Relaxed structures from a DFT study of the asymmetric 41.0° grain boundary (1 -11 7)/(3 -3 1) (Σ57) in fluorite CoSi2

They can include metastable forms and reference structures, such as a clean host or a free molecule. Learned potentials proposed many of the starting structures, and made any amorphous part.

A form of the boundary (74 Co and 148 Si atoms), relaxed in r2SCAN:
222
Lattice="9.9445 0 -0.0118 3.5516 9.2886 -0.0033 -2.4865 3.0624 30.1736" pbc="T T T"
Co 1.776 4.644 0
Si 4.614 1.279 0.102
Si 3.908 3.816 0.296
Co 6.744 0.462 0.418
Si 3.192 6.374 0.524
Si 12.428 8.935 0.73
Si 8.172 2.209 0.893
Co 5.322 5.571 0.852
Si 7.466 4.771 1.069
Co 10.315 1.393 1.188
Si 6.745 7.321 1.322
Si 2.496 0.571 1.522
Si 1.798 3.123 1.722
Co 8.886 6.515 1.662
Si 11.039 5.689 1.914
Co 3.922 2.304 2.05
Si 10.319 8.248 2.173
Si 6.042 1.476 2.343
Co 12.445 7.411 2.479
Si 5.279 4.063 2.567
Co 7.448 3.277 2.818
Si 4.595 6.564 2.759
Si 3.906 9.18 2.908
Si 9.604 2.429 3.076
Si 8.922 4.924 3.242
Co 6.057 8.346 3.299
Si 8.205 7.559 3.564
Co 11.043 4.17 3.653
Si 3.936 0.808 3.769
Si 3.216 3.29 4.007
Si 2.482 5.935 4.233
Co 9.627 9.253 4.205
Si 11.757 8.398 4.38
Si 7.426 1.769 4.491
Co 4.552 5.048 4.648
Si 6.634 4.09 4.706
Co 9.517 0.938 4.817
Si 5.838 6.927 4.884
Si 5.262 9.418 5.177
Si 1.042 2.66 5.333
Si 8.19 5.988 5.435
Si 10.462 5.103 5.555
Co 3.131 1.734 5.743
Si 5.333 1.153 6.012
Si 9.576 7.892 6.058
Co 11.783 7.052 6.299
Co 6.293 5.483 6.435
Co 11.123 9.592 6.416
Si 8.789 2.266 6.528
Si 4.459 3.56 6.505
Si 3.914 6.133 6.482
Co 6.667 2.844 6.579
Si 3.415 8.81 6.637
Si 7.679 9.065 7.535
Si 2.262 2.657 7.572
Co 10.158 3.663 7.563
Co 8.093 6.841 7.613
Co 5.509 9.542 7.643
Si 10.178 5.962 7.718
Si 7.898 4.46 7.98
Si 5.838 7.29 8.017
Si 0.198 1.418 8.321
Si 5.847 3.049 8.705
Si 11.496 9.175 8.718
Co 9.383 10.051 8.756
Co 3.692 3.733 8.885
Si 3.647 6.008 8.863
Co 1.623 6.929 9.091
Si 3.666 1.458 9.299
Si 1.58 4.589 9.303
Si 9.388 7.769 9.307
Si 9.393 3.221 9.909
Si 7.312 6.289 9.853
Si 5.108 9.297 9.945
Co 7.283 4.021 10.157
Co 5.147 7.028 10.186
Co 2.966 10.209 10.265
Si 7.219 1.704 10.472
Si 5.124 4.744 10.49
Si 3.025 7.915 10.58
Si 8.703 9.544 11.046
Si 3.01 3.309 11.105
Si 10.827 6.43 11.161
Co 0.882 4.137 11.412
Co 8.694 7.265 11.4
Co 6.554 10.309 11.393
Si 8.691 4.975 11.733
Si 6.549 8.026 11.743
Si 0.874 1.855 11.775
Si 6.566 3.494 12.307
Si 4.426 6.575 12.347
Si 2.28 9.681 12.378
Co 4.423 4.281 12.622
Co 10.081 10.5 12.602
Co 2.297 7.399 12.683
Si 4.403 2.005 12.947
Si 2.295 5.11 12.955
Si 10.102 8.22 12.955
Si 7.984 6.76 13.544
Si 0.167 3.652 13.554
Si 5.85 9.841 13.554
Co 7.971 4.47 13.843
Co 5.841 7.554 13.874
Co 3.711 10.657 13.896
Si 7.962 2.187 14.141
Si 5.837 5.273 14.156
Si 3.72 8.378 14.194
Si 3.715 3.813 14.775
Si 1.58 6.908 14.805
Si 9.392 10.01 14.759
Co 3.711 1.533 15.085
Co 1.581 4.623 15.086
Co 9.392 7.731 15.084
Si 1.581 2.344 15.412
Si 9.393 5.446 15.365
Si 7.259 8.541 15.395
Si 7.254 3.976 15.976
Si 5.137 7.081 16.014
Si 3.011 10.167 16.029
Co 7.263 1.697 16.274
Co 5.133 4.8 16.297
Co 3.003 7.883 16.327
Si 5.124 2.513 16.616
Si 2.99 5.594 16.626
Si 10.807 8.702 16.616
Si 0.872 4.134 17.215
Si 8.679 7.244 17.215
Si 6.571 10.349 17.223
Co 8.677 4.955 17.487
Co 6.551 8.073 17.548
Co 0.892 1.853 17.568
Si 8.694 2.672 17.793
Si 6.548 5.779 17.823
Si 4.408 8.86 17.864
Si 4.424 4.328 18.427
Si 2.283 7.379 18.438
Si 10.1 10.499 18.395
Co 4.419 2.045 18.777
Co 2.28 5.089 18.771
Co 10.092 8.217 18.759
Si 0.147 5.924 19.009
Si 2.271 2.81 19.124
Si 7.964 9.045 19.065
Si 7.949 4.439 19.59
Si 5.85 7.61 19.68
Si 3.755 10.65 19.698
Co 8.007 2.145 19.905
Co 5.827 5.326 19.984
Co 3.691 8.333 20.013
Si 5.866 3.057 20.225
Si 3.662 6.065 20.317
Si 1.581 9.132 20.261
Si 1.585 4.584 20.863
Si 9.393 7.765 20.867
Si 7.308 10.896 20.872
Co 9.35 5.425 21.079
Si 7.327 6.346 21.307
Co 7.282 8.621 21.285
Co 1.591 2.303 21.415
Si -0.522 3.179 21.453
Si 5.127 9.305 21.465
Si 10.776 10.936 21.85
Si 5.136 5.064 22.153
Si 3.075 7.894 22.19
Co 5.465 2.812 22.527
Si 0.796 6.392 22.453
Si 3.295 3.289 22.636
Co 2.881 5.513 22.557
Co 0.816 8.691 22.607
Si 8.712 9.696 22.598
Si 7.559 3.543 23.533
Co 4.306 9.51 23.591
Si 2.185 10.088 23.643
Si 7.059 6.221 23.688
Co 4.681 6.871 23.735
Si 6.515 8.794 23.665
Co -0.149 2.762 23.755
Co -0.809 5.302 23.871
Si 1.397 4.462 24.113
Si 5.641 11.2 24.158
Co 7.842 10.62 24.427
Si 0.512 7.251 24.615
Si 2.783 6.366 24.736
Si 9.931 9.694 24.838
Si 5.712 2.936 24.993
Si 5.135 5.427 25.286
Co 1.457 11.415 25.353
Co 6.422 7.306 25.522
Si 4.34 8.263 25.464
Si 3.548 10.584 25.679
Si -0.784 3.956 25.791
Si 8.492 6.419 25.938
Co 1.346 3.101 25.965
Si 7.757 9.064 26.163
Si 7.038 11.546 26.402
Co -0.069 8.184 26.518
Si 2.769 4.795 26.606
Co 4.916 4.008 26.871
Si 2.052 7.43 26.928
Si 1.37 9.925 27.094
Si 7.067 3.174 27.262
Si 6.379 5.79 27.411
Co 3.525 9.077 27.352
Si 5.695 8.291 27.603
Co 8.474 4.943 27.679
Si 4.932 10.878 27.828
Si 0.655 4.106 27.997
Co 7.052 10.05 28.12
Si -0.065 6.665 28.256
Si 9.175 9.231 28.448
Co 2.088 5.839 28.509
Si 8.477 11.783 28.648
Si 4.229 5.033 28.848
Co 10.604 10.961 28.97
Si 3.508 7.583 29.101
Co 5.652 6.783 29.318
Si 2.801 10.145 29.277
Si -1.454 3.419 29.44
Si 7.782 5.98 29.647
Co 4.229 11.892 29.752
Si 7.066 8.538 29.875
Si 6.36 11.075 30.069

A form of the boundary (73 Co and 146 Si atoms), relaxed in r2SCAN:
219
Lattice="9.9445 0 -0.0071 3.5516 9.2886 0.0048 -0.0153 2.1468 29.934" pbc="T T T"
Si 4.625 1.285 0.1
Co 11.021 7.198 0.121
Si 3.902 3.858 0.288
Si 3.199 6.38 0.499
Co 6.033 3.046 0.617
Si 12.433 8.935 0.698
Si 8.16 2.199 0.888
Co 4.61 8.116 1.041
Si 7.472 4.765 1.136
Si 6.757 7.316 1.294
Co 9.6 3.896 1.472
Si 2.467 0.562 1.572
Si 1.777 3.073 1.811
Co 8.178 9.067 1.83
Si 11.025 5.674 1.854
Si 10.321 8.244 2.04
Co 3.192 4.858 2.242
Si 6.04 1.534 2.325
Si 5.335 4.078 2.542
Co 8.177 0.695 2.636
Si 4.597 6.609 2.782
Si 3.894 9.11 2.978
Co 6.767 5.854 3.088
Si 9.598 2.398 3.196
Si 8.886 4.97 3.331
Si 8.162 7.593 3.566
Si 3.956 0.797 3.713
Co 1.801 1.463 3.653
Co 10.345 6.727 3.744
Si 3.178 3.356 3.942
Si 2.492 5.889 4.161
Co 5.305 2.569 4.323
Si 11.715 8.471 4.348
Si 7.446 1.7 4.502
Si 6.764 4.331 4.698
Co 3.911 7.635 4.802
Si 6.023 6.811 5.021
Co 8.857 3.465 5.21
Si 1.032 2.679 5.289
Si 5.625 9.259 5.446
Si 10.206 5.277 5.472
Si 9.644 7.715 5.547
Co 2.372 4.34 5.905
Si 5.049 1.075 5.987
Si 4.597 3.786 6.179
Co 10.857 9.571 6.299
Co 6.688 2.854 6.473
Si 3.783 6.126 6.527
Si 13.023 8.712 6.502
Co 6.178 5.378 6.746
Si 8.828 1.85 6.764
Co 9.129 6.372 7.403
Si 2.989 2.56 7.487
Si 8.346 4.242 7.513
Co 6.935 9.592 7.473
Co 10.566 3.063 7.582
Si 11.23 5.341 7.631
Si 9.071 8.636 7.618
Si 1.19 0.812 7.94
Si 6.985 7.224 7.887
Si 6.954 2.445 8.685
Co 4.9 3.37 8.706
Si 4.965 5.675 8.685
Co 2.82 6.388 8.833
Si 12.652 8.647 8.821
Co 10.579 9.508 8.978
Si 4.839 1.108 9.218
Si 10.584 7.216 9.163
Si 2.852 4.184 9.332
Si 8.488 5.877 9.709
Si 6.335 8.949 9.738
Co 8.557 3.574 9.811
Si 10.649 2.667 9.865
Co 6.385 6.683 10.075
Co 4.214 9.702 10.114
Si 6.39 4.353 10.347
Si 8.486 1.274 10.41
Si 4.237 7.42 10.433
Si 4.266 2.879 11.001
Si 2.111 5.98 11.053
Si 9.89 9.062 11.063
Co 2.124 3.67 11.331
Co 9.916 6.772 11.276
Co 7.758 9.893 11.307
Si 9.914 4.498 11.556
Si 7.791 7.61 11.638
Si 2.091 1.387 11.656
Si 7.824 3.066 12.131
Si 5.676 6.15 12.226
Si 3.516 9.221 12.26
Co 5.703 3.858 12.462
Co 11.333 10.08 12.517
Co 3.534 6.938 12.557
Si 5.648 1.58 12.835
Si 11.335 7.774 12.828
Si 3.551 4.659 12.856
Si 9.215 6.303 13.425
Si 1.409 3.2 13.457
Si 7.074 9.394 13.456
Co 9.211 4.016 13.688
Co 7.083 7.116 13.765
Co 4.937 10.202 13.773
Si 9.214 1.747 14.036
Si 7.085 4.834 14.036
Si 4.948 7.92 14.087
Si 4.969 3.371 14.629
Si 2.825 6.465 14.694
Si 10.637 9.564 14.659
Co 4.954 1.085 14.966
Co 2.836 4.176 14.979
Co 10.624 7.282 14.953
Si 10.634 4.994 15.238
Si 2.822 1.894 15.274
Si 8.491 8.088 15.304
Si 8.511 3.539 15.845
Si 6.374 6.624 15.896
Si 4.246 9.712 15.896
Co 8.522 1.257 16.16
Co 6.376 4.343 16.167
Co 4.249 7.443 16.245
Si 6.386 2.065 16.476
Si 4.245 5.156 16.507
Si 12.051 8.259 16.475
Si 2.124 3.685 17.104
Si 9.908 6.799 17.076
Si 7.811 9.879 17.097
Co 2.126 1.378 17.415
Co 9.925 4.521 17.375
Co 7.757 7.601 17.47
Si 9.944 2.238 17.672
Si 7.784 5.308 17.706
Si 5.635 8.392 17.802
Si 5.669 3.849 18.295
Si 11.368 10.072 18.277
Si 3.546 6.961 18.376
Co 5.701 1.566 18.625
Co 11.335 7.789 18.602
Co 3.543 4.687 18.656
Si 3.57 2.397 18.869
Si 11.349 5.479 18.88
Si 9.193 8.58 18.931
Si 9.223 4.039 19.499
Si 4.973 10.185 19.523
Si 7.07 7.106 19.585
Co 9.246 1.757 19.818
Co 7.075 4.776 19.858
Co 4.903 7.885 20.121
Si 2.81 8.792 20.068
Si 7.125 2.51 20.194
Si 4.971 5.582 20.224
Si 10.608 7.275 20.601
Si 8.62 10.351 20.714
Si 2.875 4.243 20.769
Co 2.881 1.951 20.954
Si 0.808 2.812 21.111
Co 10.639 5.071 21.1
Si 8.494 5.784 21.248
Co 8.56 8.089 21.226
Si 6.506 9.014 21.247
Si 6.474 4.234 22.046
Si 12.27 10.647 21.992
Si 4.388 2.823 22.314
Si 2.23 6.117 22.301
Si 5.113 7.216 22.419
Co 2.893 8.395 22.35
Si 10.471 8.899 22.445
Co 6.524 1.867 22.46
Co 4.331 5.087 22.53
Co 7.281 6.081 23.186
Si 4.631 9.609 23.168
Si 0.436 2.747 23.431
Si 9.677 5.333 23.405
Co 6.771 8.605 23.459
Co 2.603 1.888 23.633
Si 8.862 7.673 23.753
Si 8.41 10.384 23.945
Co 11.087 7.119 24.027
Si 3.816 3.744 24.385
Si 7.834 2.2 24.486
Si 3.254 6.182 24.461
Si 12.428 8.78 24.643
Co 4.602 7.994 24.723
Si 7.436 4.648 24.912
Co 9.549 3.824 25.13
Si 6.696 7.128 25.234
Si 6.013 9.759 25.43
Si 1.744 2.988 25.584
Co 8.155 8.89 25.609
Si 10.968 5.57 25.771
Si 10.282 8.103 25.99
Co 3.114 4.732 26.188
Si 9.504 10.662 26.219
Co 11.659 9.995 26.279
Si 5.298 3.866 26.366
Si 4.573 6.489 26.601
Si 3.862 9.061 26.736
Co 6.693 5.605 26.845
Si 9.566 2.349 26.954
Si 8.863 4.849 27.15
Co 5.283 10.764 27.296
Si 8.124 7.381 27.39
Si 7.42 9.925 27.607
Co 10.267 6.601 27.69
Si 3.138 3.215 27.893
Co 5.281 2.392 28.102
Si 2.435 5.785 28.078
Si 11.683 8.386 28.121
Si 10.993 10.897 28.361
Co 3.86 7.563 28.46
Si 6.702 4.143 28.638
Si 5.988 6.693 28.797
Co 8.849 3.343 28.891
Si 5.3 9.26 29.044
Si 1.027 2.524 29.234
Co 7.427 8.413 29.315
Si 10.26 5.079 29.433
Si 9.558 7.601 29.644
Co 2.438 4.26 29.811
Si 8.835 10.174 29.833

A form of the boundary (79 Co and 158 Si atoms), relaxed in r2SCAN:
237
Lattice="9.9445 0 0.0029 3.5516 9.2886 -0.0027 1.7574 -2.4597 32.4305" pbc="T T T"
Co 9.241 2.556 0.102
Si 6.404 5.905 0.102
Si 5.679 8.503 0.299
Si 1.423 1.744 0.497
Co 7.797 7.672 0.608
Si 10.647 4.285 0.681
Si 9.927 6.858 0.883
Co 2.843 3.473 1.023
Si 5.702 0.101 1.117
Si 4.984 2.66 1.316
Co 11.383 8.547 1.451
Si 4.248 5.209 1.605
Si 9.252 1.025 1.844
Si 3.563 7.743 1.832
Co 6.389 4.41 1.88
Si 8.531 3.567 2.057
Co 1.441 0.24 2.248
Si 7.79 6.18 2.335
Si 7.124 8.717 2.532
Co 9.925 5.343 2.592
Si 2.858 2.004 2.776
Si 2.108 4.52 2.882
Co 5.004 1.144 3.058
Si 11.37 7.057 3.181
Si 7.125 0.286 3.353
Si 6.43 2.872 3.587
Co 3.529 6.147 3.7
Co 8.584 2.007 3.776
Si 5.699 5.392 3.806
Si 4.962 8.021 3.974
Si 10.725 1.314 4.142
Si 9.927 3.826 4.261
Co 7.085 7.259 4.315
Si 9.207 6.392 4.489
Si 5.056 -0.315 4.798
Co 2.176 3.209 4.758
Si 4.279 2.234 4.91
Co 10.701 8.013 5.233
Si 3.851 4.738 5.543
Si 12.899 7.441 5.45
Si 8.518 0.561 5.572
Si 7.974 3.008 5.617
Co 5.815 3.692 5.727
Co 0.778 -0.157 5.911
Si 6.992 5.738 5.88
Co 9.168 4.878 6.182
Si 6.574 8.507 6.153
Si 2.201 1.574 6.406
Co 11.835 5.635 6.375
Si 10.949 3.575 6.633
Co 4.4 0.935 6.74
Si 10.029 6.727 6.986
Si 6.423 -0.087 7.065
Si 9.724 1.017 7.637
Co 7.548 1.841 7.596
Co 5.482 5.267 7.627
Si 4.975 7.671 7.643
Si 7.528 4.241 7.656
Si 5.389 2.894 7.954
Si 3.341 6.022 8.008
Si 3.341 1.562 8.678
Co 11.155 2.429 8.66
Si 11.195 4.778 8.658
Co 9.05 5.49 8.794
Si 8.913 7.789 8.781
Co 6.828 8.555 8.779
Si 9.043 3.146 9.226
Si 6.845 6.278 9.197
Si 1.24 0.15 9.354
Si 4.78 4.84 9.812
Si 6.888 1.787 9.86
Si 12.644 7.959 9.876
Co 6.969 -0.479 9.983
Co 4.744 2.586 10.11
Co 12.607 5.686 10.129
Si 4.764 0.303 10.424
Si 2.616 3.391 10.396
Si 10.453 6.508 10.413
Si 10.484 1.967 11.05
Si 8.348 5.049 11.002
Si 6.231 8.109 11.035
Co 8.347 2.766 11.318
Co 6.21 5.84 11.324
Co 10.492 -0.325 11.377
Si 8.334 0.475 11.639
Si 6.196 3.559 11.644
Si 4.082 6.663 11.676
Si 9.79 8.316 12.189
Si 4.083 2.1 12.268
Si 11.899 5.207 12.266
Co 4.102 -0.191 12.529
Co 11.898 2.923 12.536
Co 9.761 6.036 12.519
Si 1.97 0.639 12.894
Si 9.759 3.746 12.862
Si 7.624 6.817 12.87
Si 9.762 -0.829 13.486
Si 7.636 2.269 13.459
Si 5.5 5.36 13.472
Co 7.62 -0.02 13.754
Co 5.502 3.075 13.781
Co 13.308 6.179 13.796
Si 5.498 0.793 14.082
Si 3.369 3.896 14.084
Si 11.174 6.991 14.074
Si 3.382 -0.666 14.681
Si 11.186 2.435 14.68
Si 9.058 5.531 14.673
Co 11.189 0.149 15.003
Co 9.052 3.247 14.99
Co 6.92 6.335 15.004
Si 9.05 0.964 15.285
Si 6.921 4.059 15.303
Si 4.796 7.158 15.299
Si 6.925 -0.502 15.906
Si 4.793 2.591 15.916
Si 12.596 5.687 15.918
Co 4.795 0.31 16.219
Co 2.659 3.408 16.215
Co 10.468 6.506 16.21
Si 2.667 1.129 16.511
Si 10.47 4.225 16.513
Si 8.338 7.318 16.523
Si 10.467 -0.342 17.13
Si 8.342 2.757 17.127
Si 6.213 5.852 17.144
Co 8.343 0.481 17.425
Co 6.211 3.569 17.439
Co 4.075 6.667 17.426
Si 4.077 4.381 17.749
Si 11.881 7.482 17.748
Si 6.206 1.285 17.756
Si 11.894 2.92 18.346
Si 9.765 6.023 18.348
Si 4.089 -0.175 18.355
Co 1.955 0.637 18.633
Co 9.761 3.741 18.648
Co 7.643 6.836 18.675
Si 5.501 7.645 18.943
Si 9.763 1.456 18.957
Si 7.627 4.547 18.97
Si 13.293 6.177 19.535
Si 7.639 -0.001 19.559
Si 5.504 3.07 19.567
Co 5.502 0.78 19.91
Co 3.365 3.893 19.893
Co 11.161 7.007 19.9
Si 5.473 -1.5 20.24
Si 3.364 1.609 20.163
Si 11.18 4.716 20.161
Si 11.181 0.153 20.753
Si 9.067 3.257 20.785
Si 6.929 6.341 20.79
Co 9.053 0.975 21.105
Co 6.916 4.05 21.111
Co 4.771 7.141 21.052
Si 9.032 -1.293 21.394
Si 6.915 1.767 21.427
Si 4.779 4.849 21.379
Si 4.81 0.308 22.016
Si 12.647 3.425 22.033
Si 10.499 6.513 22.005
Co 2.656 1.13 22.3
Co 10.519 4.23 22.319
Co 8.294 7.295 22.446
Si 2.619 -1.143 22.553
Si 10.483 1.976 22.617
Si 8.375 5.029 22.569
Si 14.024 6.666 23.075
Si 8.419 0.538 23.232
Si 6.22 3.67 23.203
Co 8.435 -1.739 23.65
Si 6.35 -0.973 23.648
Co 6.213 1.325 23.635
Si 4.068 2.038 23.771
Co 4.108 4.387 23.769
Si 11.922 5.254 23.751
Si 11.922 0.793 24.422
Si 9.874 3.922 24.475
Si 10.288 -0.855 24.786
Co 9.781 1.549 24.802
Si 7.735 2.575 24.773
Co 7.715 4.975 24.833
Si 5.539 5.799 24.792
Si 5.234 0.089 25.443
Si 8.84 6.903 25.364
Co 10.863 5.881 25.689
Si 4.314 3.241 25.796
Si 13.062 5.242 26.023
Co 3.428 1.181 26.054
Co 6.096 1.938 26.247
Si 8.689 -1.691 26.276
Si 8.271 1.078 26.549
Co 14.485 6.973 26.518
Co 9.448 3.124 26.702
Si 7.289 3.808 26.812
Si 11.412 2.078 26.886
Si 6.745 6.255 26.857
Si 2.364 -0.625 26.979
Co 4.562 -1.197 27.196
Si 10.984 4.581 27.519
Si 10.207 7.13 27.632
Co 13.087 3.607 27.671
Si 6.056 0.424 27.94
Co 8.178 -0.443 28.114
Si 5.336 2.99 28.168
Si 4.538 5.502 28.287
Si 10.301 -1.205 28.455
Si 9.564 1.424 28.623
Co 11.734 0.669 28.729
Co 6.679 4.809 28.653
Si 8.833 3.944 28.843
Si 8.138 6.53 29.076
Si 3.893 -0.241 29.248
Co 10.259 5.672 29.371
Si 13.155 2.296 29.547
Si 12.405 4.812 29.653
Co 5.338 1.473 29.837
Si 8.139 -1.901 29.897
Si 7.473 0.636 30.094
Co 13.822 6.576 30.181
Si 6.732 3.249 30.372
Co 8.874 2.406 30.549
Si 11.7 -0.927 30.597
Si 6.011 5.791 30.585
Si 11.015 1.607 30.824
Co 3.88 -1.731 30.978
Si 10.279 4.156 31.113
Si 9.561 6.715 31.312
Co 12.42 3.343 31.406
Si 5.337 -0.042 31.546
Si 4.616 2.531 31.748
Co 7.466 -0.856 31.822
Si 13.841 5.072 31.932
Si 9.584 -1.687 32.13
Si 8.859 0.911 32.327
Co 6.022 4.26 32.327
